Relaxed structures from a DFT study of Ti on Si's site at the 90° Shockley partial in Si (Fd-3m)

They can include metastable forms and reference structures, such as a clean host or a free molecule. Learned potentials proposed many of the starting structures, and made any amorphous part.

The defect in the dipole's cell (Si575Ti), relaxed in r2SCAN:
576
Lattice="18.8602 -18.9094 0.0129 21.0645 18.9094 -0.0214 0 0 15.3992" pbc="T T T"
Si 21.824 -15.347 0.014
Si 21.736 -12.99 0.013
Si 17.283 -12.209 0.01
Si 23.921 -12.16 0.015
Si 10.546 -9.875 0.009
Si 17.26 -9.843 0.011
Si 23.9 -9.818 0.015
Si 19.486 -9.055 0.014
Si 19.521 -6.695 0.018
Si 26.133 -6.698 0.017
Si 8.261 -5.882 0.006
Si 15.072 -5.899 0.008
Si 21.749 -5.903 0.02
Si 28.342 -5.932 0.041
Si 15.172 -3.532 0.01
Si 21.857 -3.547 0.023
Si 3.678 -2.755 0.012
Si 17.447 -2.759 0.015
Si 24.092 -2.754 0.023
Si 17.742 -0.41 0.022
Si 24.32 -0.4 0.03
Si 1.075 0.397 0.012
Si 19.981 0.398 0.012
Si 20.259 2.748 0.017
Si 26.984 2.741 0.02
Si 7.338 2.792 0.001
Si 13.744 2.894 0.023
Si 29.324 3.391 0.013
Si 22.507 3.547 0.02
Si 15.955 3.6 0.015
Si 29.354 5.801 0.008
Si 16.018 5.935 0.014
Si 22.617 5.906 0.012
Si 31.599 6.628 -0.013
Si 18.228 6.709 0.008
Si 24.861 6.682 0.015
Si 24.893 9.049 0.004
Si 11.646 9.065 -0.003
Si 18.25 9.056 0.004
Si 13.856 9.812 0.027
Si 27.13 9.829 0.009
Si 20.457 9.851 -0.002
Si 20.423 12.207 -0.011
Si 27.105 12.205 -0.004
Si 22.631 12.998 -0.011
Si 22.535 15.357 -0.019
Si 28.401 -3.588 0.065
Si 30.609 -2.864 0.142
Si 3.342 -0.396 0.071
Si 7.628 0.429 0.069
Si 26.55 0.418 0.084
Si 13.839 12.14 0.057
Si 13.351 0.611 0.27
Si 31.079 -0.596 0.562
Si 11.135 0.616 1.259
Si 33.285 -0.597 1.609
Si 11.723 -3.425 1.807
Si 10.577 2.867 1.764
Si 16.311 -16.15 1.919
Si 18.514 -15.348 1.932
Si 18.417 -12.991 1.932
Si 25.023 -12.958 1.926
Si 13.891 -12.261 1.928
Si 20.626 -12.2 1.935
Si 13.891 -9.867 1.925
Si 20.597 -9.843 1.936
Si 27.189 -9.819 1.915
Si 16.132 -9.066 1.938
Si 29.406 -9.096 1.934
Si 9.432 -9.044 1.936
Si 22.805 -9.043 1.941
Si 29.407 -6.777 1.946
Si 16.168 -6.689 1.944
Si 22.836 -6.693 1.944
Si 9.437 -6.638 1.926
Si 18.416 -5.91 1.945
Si 25.051 -5.91 1.941
Si 11.69 -5.825 1.868
Si 4.834 -3.531 1.941
Si 33.743 -2.88 1.903
Si 20.773 -2.753 1.949
Si 14.062 -2.702 1.915
Si 23.246 0.408 1.948
Si 37.68 0.397 1.865
Si 16.969 2.749 1.944
Si 4.072 2.762 1.929
Si 23.601 2.753 1.948
Si 32.722 3.375 1.908
Si 19.194 3.545 1.945
Si 6.224 3.609 1.905
Si 12.711 3.73 1.927
Si 32.714 5.792 1.908
Si 19.299 5.9 1.935
Si 25.978 5.893 1.944
Si 12.735 6.037 1.936
Si 28.25 6.623 1.949
Si 14.953 6.73 1.94
Si 21.522 6.699 1.936
Si 8.341 6.768 1.867
Si 28.268 9.025 1.931
Si 14.96 9.055 1.946
Si 21.557 9.059 1.927
Si 17.156 9.847 1.927
Si 23.781 9.849 1.926
Si 17.121 12.19 1.917
Si 23.757 12.214 1.918
Si 19.311 12.991 1.913
Si 25.98 13.012 1.92
Si 19.209 15.343 1.896
Si 21.394 16.146 1.902
Si 21.061 18.503 1.898
Si 31.603 -6.022 2.014
Si 25.14 -3.559 1.951
Si 18.522 -3.547 1.952
Si 27.353 -2.786 1.983
Si 7.058 -2.704 1.952
Si 14.533 -0.373 2.017
Si 21.002 -0.398 1.96
Si 27.578 -0.427 1.979
Si 4.474 0.415 1.992
Si 16.753 0.396 1.973
Si 30.371 2.633 2.011
Si 25.887 3.526 1.961
Si 31.584 -3.7 2.066
Si 6.788 -0.338 2.104
Si 29.796 0.323 2.28
Si 11.236 -0.341 3.467
Si 34.254 0.335 3.613
Si 36.563 -0.415 3.749
Si 9.466 3.684 3.698
Si 15.062 -13.013 3.848
Si 26.09 -9.07 3.848
Si 12.778 -9.033 3.842
Si 12.795 -6.632 3.824
Si 10.662 -2.648 3.755
Si 1.088 0.404 3.823
Si 33.984 2.7 3.802
Si 13.685 2.783 3.834
Si 36.206 3.53 3.818
Si 9.449 6.009 3.769
Si 31.608 6.633 3.843
Si 18.242 9.036 3.848
Si 27.151 9.864 3.847
Si 20.417 12.196 3.838
Si 27.148 12.256 3.84
Si 16.024 12.959 3.849
Si 22.622 12.989 3.839
Si 22.519 15.346 3.827
Si 18.109 16.148 3.818
Si 19.64 -16.146 3.857
Si 21.827 -15.342 3.865
Si 21.731 -12.992 3.861
Si 17.286 -12.215 3.856
Si 23.924 -12.194 3.86
Si 10.548 -9.871 3.856
Si 23.891 -9.851 3.862
Si 17.263 -9.85 3.858
Si 19.489 -9.061 3.862
Si 19.525 -6.701 3.865
Si 26.096 -6.742 3.863
Si 28.31 -6.04 3.867
Si 15.058 -5.871 3.868
Si 21.749 -5.904 3.869
Si 8.324 -5.802 3.859
Si 28.334 -3.733 3.883
Si 34.818 -3.606 3.85
Si 15.133 -3.494 3.877
Si 21.853 -3.549 3.872
Si 8.311 -3.386 3.851
Si 3.655 -2.763 3.855
Si 24.078 -2.756 3.873
Si 17.428 -2.745 3.881
Si 3.324 -0.404 3.857
Si 17.713 -0.395 3.947
Si 24.29 -0.401 3.871
Si 13.433 0.425 3.909
Si 19.975 0.4 3.916
Si 26.507 0.379 3.867
Si 26.983 2.708 3.9
Si 20.266 2.751 3.874
Si 7.292 2.894 3.857
Si 15.905 3.544 3.864
Si 22.513 3.551 3.872
Si 29.355 5.822 3.906
Si 15.998 5.893 3.861
Si 22.625 5.913 3.861
Si 18.21 6.685 3.857
Si 24.869 6.7 3.863
Si 11.642 6.772 3.858
Si 11.641 9.092 3.865
Si 24.908 9.072 3.852
Si 13.862 9.806 3.875
Si 20.448 9.84 3.85
Si 13.851 12.128 3.899
Si 30.474 -2.881 3.999
Si 29.322 3.423 3.961
Si 7.7 0.604 4.121
Si 29.916 -0.629 4.486
Si 9.904 0.607 5.125
Si 27.733 -0.613 5.578
Si 10.443 2.851 5.631
Si 11.713 -3.434 5.741
Si 33.443 -0.425 5.654
Si 37.694 0.396 5.676
Si 8.355 6.749 5.72
Si 19.221 15.346 5.745
Si 21.098 18.512 5.725
Si 16.297 -16.154 5.769
Si 18.505 -15.356 5.782
Si 18.412 -12.997 5.784
Si 25.021 -12.943 5.799
Si 13.942 -12.205 5.774
Si 20.621 -12.207 5.788
Si 20.59 -9.851 5.79
Si 13.918 -9.83 5.766
Si 27.196 -9.827 5.768
Si 22.798 -9.058 5.787
Si 29.402 -9.064 5.801
Si 9.432 -9.044 5.783
Si 16.154 -9.047 5.782
Si 16.186 -6.68 5.782
Si 22.823 -6.711 5.794
Si 29.404 -6.741 5.811
Si 9.436 -6.643 5.782
Si 31.613 -6.012 5.828
Si 18.433 -5.905 5.79
Si 25.034 -5.94 5.79
Si 11.684 -5.831 5.763
Si 25.101 -3.603 5.799
Si 4.817 -3.548 5.773
Si 18.543 -3.546 5.795
Si 27.31 -2.892 5.793
Si 33.714 -2.791 5.756
Si 7.027 -2.706 5.767
Si 14.022 -2.696 5.825
Si 20.795 -2.749 5.802
Si 21.074 -0.399 5.823
Si 4.308 0.408 5.813
Si 23.316 0.407 5.821
Si 16.953 2.746 5.796
Si 4.074 2.773 5.778
Si 23.603 2.758 5.801
Si 19.186 3.541 5.794
Si 25.876 3.534 5.804
Si 32.862 3.509 5.763
Si 6.231 3.631 5.801
Si 12.655 3.584 5.761
Si 12.701 5.93 5.77
Si 19.295 5.899 5.786
Si 25.974 5.901 5.792
Si 32.786 5.883 5.762
Si 14.92 6.679 5.783
Si 21.521 6.694 5.786
Si 28.229 6.676 5.798
Si 14.948 9.013 5.787
Si 21.556 9.054 5.776
Si 28.258 9.058 5.779
Si 17.149 9.813 5.771
Si 23.78 9.843 5.777
Si 17.129 12.156 5.757
Si 23.75 12.207 5.766
Si 19.311 12.989 5.76
Si 25.973 12.997 5.764
Si 21.407 16.15 5.753
Si 31.594 -3.689 5.864
Si 6.52 -0.372 5.879
Si 16.587 0.405 5.868
Si 30.639 2.683 5.86
Si 14.264 -0.334 5.959
Si 31.263 0.374 6.084
Si 9.81 -0.372 7.311
Si 34.827 -3.637 7.65
Si 10.409 -2.68 7.597
Si 36.729 -0.409 7.636
Si 26.824 0.351 7.601
Si 34.523 0.372 7.561
Si 9.462 3.676 7.591
Si 9.44 5.999 7.647
Si 19.635 -16.148 7.71
Si 21.824 -15.347 7.716
Si 15.073 -12.994 7.705
Si 21.736 -12.989 7.714
Si 17.294 -12.2 7.712
Si 23.922 -12.159 7.716
Si 10.553 -9.859 7.709
Si 17.267 -9.834 7.713
Si 23.902 -9.817 7.715
Si 12.789 -9.049 7.693
Si 19.494 -9.049 7.716
Si 26.109 -9.036 7.694
Si 12.819 -6.664 7.674
Si 19.53 -6.688 7.721
Si 26.136 -6.695 7.712
Si 8.261 -5.881 7.706
Si 15.076 -5.894 7.709
Si 21.76 -5.896 7.722
Si 28.348 -5.931 7.736
Si 28.406 -3.586 7.745
Si 8.185 -3.508 7.696
Si 15.175 -3.529 7.712
Si 21.875 -3.537 7.731
Si 3.679 -2.754 7.713
Si 17.451 -2.756 7.718
Si 24.116 -2.744 7.729
Si 17.75 -0.407 7.732
Si 24.489 -0.402 7.687
Si 1.071 0.398 7.719
Si 19.994 0.398 7.728
Si 20.263 2.749 7.721
Si 27.043 2.714 7.689
Si 34.019 2.708 7.691
Si 7.336 2.792 7.702
Si 13.741 2.894 7.723
Si 22.513 3.546 7.725
Si 29.348 3.458 7.717
Si 36.227 3.55 7.688
Si 15.951 3.602 7.716
Si 29.365 5.848 7.704
Si 16.017 5.936 7.714
Si 22.619 5.905 7.714
Si 11.643 6.745 7.691
Si 18.225 6.711 7.709
Si 24.863 6.682 7.718
Si 31.615 6.652 7.686
Si 24.894 9.05 7.706
Si 11.643 9.07 7.701
Si 18.25 9.057 7.703
Si 13.862 9.794 7.709
Si 27.129 9.833 7.709
Si 20.456 9.853 7.699
Si 13.853 12.116 7.719
Si 20.423 12.209 7.69
Si 27.104 12.208 7.696
Si 16.033 12.936 7.672
Si 22.631 13.001 7.691
Si 22.535 15.359 7.684
Si 18.117 16.136 7.667
Si 30.621 -2.871 7.823
Si 3.34 -0.395 7.774
Si 7.624 0.429 7.769
Si 13.345 0.612 7.971
Si 31.165 -0.616 8.233
Si 11.131 0.616 8.959
Si 33.339 -0.617 9.307
Si 11.722 -3.424 9.507
Si 10.575 2.868 9.464
Si 16.316 -16.148 9.631
Si 18.518 -15.345 9.637
Si 18.421 -12.987 9.636
Si 25.024 -12.956 9.627
Si 13.902 -12.248 9.629
Si 20.63 -12.194 9.637
Si 13.898 -9.857 9.626
Si 20.604 -9.837 9.638
Si 27.189 -9.816 9.616
Si 16.138 -9.059 9.639
Si 29.402 -9.083 9.642
Si 9.434 -9.04 9.638
Si 22.814 -9.033 9.642
Si 29.41 -6.758 9.65
Si 16.174 -6.683 9.645
Si 22.852 -6.681 9.646
Si 9.437 -6.635 9.627
Si 18.423 -5.905 9.646
Si 25.073 -5.895 9.642
Si 11.69 -5.823 9.569
Si 4.833 -3.532 9.643
Si 33.771 -2.905 9.589
Si 14.06 -2.701 9.614
Si 20.786 -2.747 9.65
Si 21.076 -0.398 9.646
Si 23.364 0.393 9.616
Si 37.69 0.4 9.602
Si 23.63 2.745 9.638
Si 4.072 2.764 9.631
Si 16.967 2.753 9.645
Si 32.749 3.406 9.608
Si 19.193 3.548 9.644
Si 25.921 3.493 9.637
Si 6.224 3.61 9.606
Si 12.709 3.73 9.627
Si 32.728 5.814 9.608
Si 19.298 5.903 9.635
Si 25.993 5.872 9.631
Si 12.734 6.037 9.636
Si 14.951 6.733 9.639
Si 21.521 6.701 9.635
Si 8.341 6.77 9.568
Si 28.268 9.033 9.631
Si 14.959 9.058 9.643
Si 21.556 9.061 9.627
Si 17.156 9.846 9.626
Si 23.781 9.851 9.627
Si 17.121 12.188 9.617
Si 23.756 12.215 9.619
Si 19.311 12.991 9.615
Si 25.98 13.011 9.622
Si 19.21 15.342 9.601
Si 21.395 16.147 9.607
Si 21.068 18.505 9.617
Si 31.63 -6.083 9.676
Si 31.633 -3.784 9.698
Si 18.531 -3.541 9.653
Si 25.175 -3.541 9.66
Si 27.408 -2.766 9.686
Si 7.057 -2.704 9.653
Si 14.529 -0.373 9.716
Si 27.709 -0.406 9.653
Si 4.473 0.416 9.695
Si 16.747 0.4 9.673
Si 30.409 2.696 9.688
Si 28.253 6.635 9.65
Si 6.787 -0.338 9.804
Si 30.04 0.374 9.964
Si 11.233 -0.342 11.166
Si 34.196 0.309 11.359
Si 9.466 3.684 11.399
Si 12.777 -9.033 11.543
Si 26.109 -9.044 11.549
Si 12.795 -6.632 11.524
Si 10.66 -2.649 11.455
Si 36.528 -0.42 11.467
Si 1.094 0.407 11.535
Si 33.967 2.683 11.514
Si 13.684 2.782 11.533
Si 36.192 3.522 11.523
Si 9.45 6.009 11.469
Si 31.606 6.633 11.544
Si 18.239 9.039 11.55
Si 24.911 9.064 11.546
Si 20.414 12.197 11.542
Si 27.148 12.254 11.542
Si 22.62 12.988 11.541
Si 22.517 15.345 11.532
Si 18.102 16.147 11.522
Si 19.644 -16.142 11.561
Si 21.831 -15.336 11.567
Si 15.056 -13.02 11.551
Si 21.738 -12.983 11.562
Si 17.282 -12.217 11.558
Si 23.932 -12.181 11.561
Si 10.549 -9.872 11.558
Si 17.263 -9.851 11.559
Si 23.905 -9.833 11.563
Si 19.49 -9.06 11.562
Si 19.53 -6.7 11.565
Si 26.127 -6.705 11.568
Si 28.347 -5.98 11.588
Si 15.058 -5.871 11.567
Si 21.757 -5.9 11.569
Si 8.324 -5.803 11.56
Si 28.437 -3.645 11.607
Si 34.814 -3.616 11.559
Si 15.132 -3.494 11.575
Si 21.864 -3.545 11.571
Si 8.311 -3.387 11.551
Si 30.691 -2.883 11.623
Si 3.653 -2.764 11.558
Si 24.097 -2.754 11.575
Si 17.427 -2.744 11.576
Si 3.328 -0.404 11.564
Si 17.725 -0.395 11.632
Si 24.369 -0.408 11.573
Si 13.43 0.425 11.607
Si 19.995 0.398 11.587
Si 26.617 0.367 11.605
Si 20.273 2.75 11.565
Si 27.01 2.712 11.595
Si 7.292 2.894 11.557
Si 22.523 3.545 11.557
Si 15.902 3.55 11.564
Si 29.356 5.823 11.6
Si 15.995 5.901 11.563
Si 22.629 5.909 11.554
Si 18.209 6.688 11.557
Si 24.876 6.688 11.55
Si 11.642 6.773 11.558
Si 11.641 9.093 11.565
Si 13.863 9.805 11.578
Si 20.446 9.841 11.551
Si 27.152 9.861 11.551
Si 13.852 12.124 11.602
Si 16.025 12.953 11.55
Si 29.338 3.428 11.659
Si 7.702 0.604 11.821
Ti 29.178 -0.953 11.88
Si 9.905 0.608 12.825
Si 33.226 -0.458 13.348
Si 10.444 2.851 13.331
Si 11.712 -3.435 13.44
Si 37.674 0.39 13.38
Si 8.356 6.75 13.419
Si 21.086 18.511 13.428
Si 16.289 -16.159 13.471
Si 18.499 -15.358 13.483
Si 18.41 -12.998 13.485
Si 25.022 -12.942 13.499
Si 13.917 -12.231 13.475
Si 20.621 -12.204 13.488
Si 13.906 -9.848 13.466
Si 20.594 -9.847 13.489
Si 27.197 -9.827 13.469
Si 16.144 -9.058 13.481
Si 29.4 -9.063 13.498
Si 9.43 -9.049 13.484
Si 22.804 -9.049 13.487
Si 16.18 -6.688 13.48
Si 22.833 -6.7 13.494
Si 29.41 -6.74 13.525
Si 9.435 -6.647 13.482
Si 31.618 -6.025 13.544
Si 18.427 -5.91 13.487
Si 25.049 -5.92 13.494
Si 11.683 -5.833 13.462
Si 18.537 -3.55 13.489
Si 25.136 -3.579 13.493
Si 4.818 -3.549 13.473
Si 20.788 -2.751 13.494
Si 27.345 -2.803 13.529
Si 33.703 -2.791 13.459
Si 7.028 -2.707 13.467
Si 14.021 -2.696 13.523
Si 21.066 -0.401 13.5
Si 4.315 0.41 13.514
Si 23.304 0.41 13.49
Si 30.582 2.552 13.54
Si 16.955 2.746 13.492
Si 4.077 2.774 13.479
Si 23.599 2.759 13.493
Si 32.801 3.449 13.465
Si 19.189 3.539 13.486
Si 25.871 3.533 13.494
Si 6.233 3.632 13.5
Si 12.657 3.583 13.46
Si 32.757 5.838 13.462
Si 12.703 5.928 13.468
Si 19.296 5.898 13.482
Si 25.972 5.899 13.485
Si 14.918 6.688 13.488
Si 21.523 6.691 13.48
Si 28.231 6.661 13.501
Si 14.942 9.026 13.5
Si 28.259 9.047 13.482
Si 21.556 9.051 13.473
Si 17.147 9.816 13.475
Si 23.781 9.837 13.472
Si 17.122 12.158 13.465
Si 23.751 12.202 13.463
Si 19.306 12.989 13.463
Si 25.973 12.995 13.465
Si 19.211 15.346 13.45
Si 21.398 16.149 13.455
Si 31.595 -3.714 13.585
Si 27.604 -0.462 13.642
Si 6.524 -0.373 13.58
Si 30.887 0.144 13.645
Si 16.591 0.405 13.555
Si 14.267 -0.335 13.653
Si 9.813 -0.372 15.011
Si 34.423 0.344 15.209
Si 10.411 -2.681 15.297
Si 36.661 -0.413 15.317
Si 9.463 3.676 15.29
Si 9.441 5.999 15.346
Si 19.635 -16.149 15.407
Si 15.06 -13.008 15.403
Si 12.782 -9.06 15.392
Si 26.108 -9.038 15.394
Si 12.815 -6.672 15.373
Si 34.804 -3.63 15.364
Si 8.187 -3.509 15.395
Si 33.988 2.684 15.381
Si 36.201 3.535 15.384
Si 11.645 6.742 15.387
Si 16.024 12.943 15.38
Si 18.098 16.138 15.37
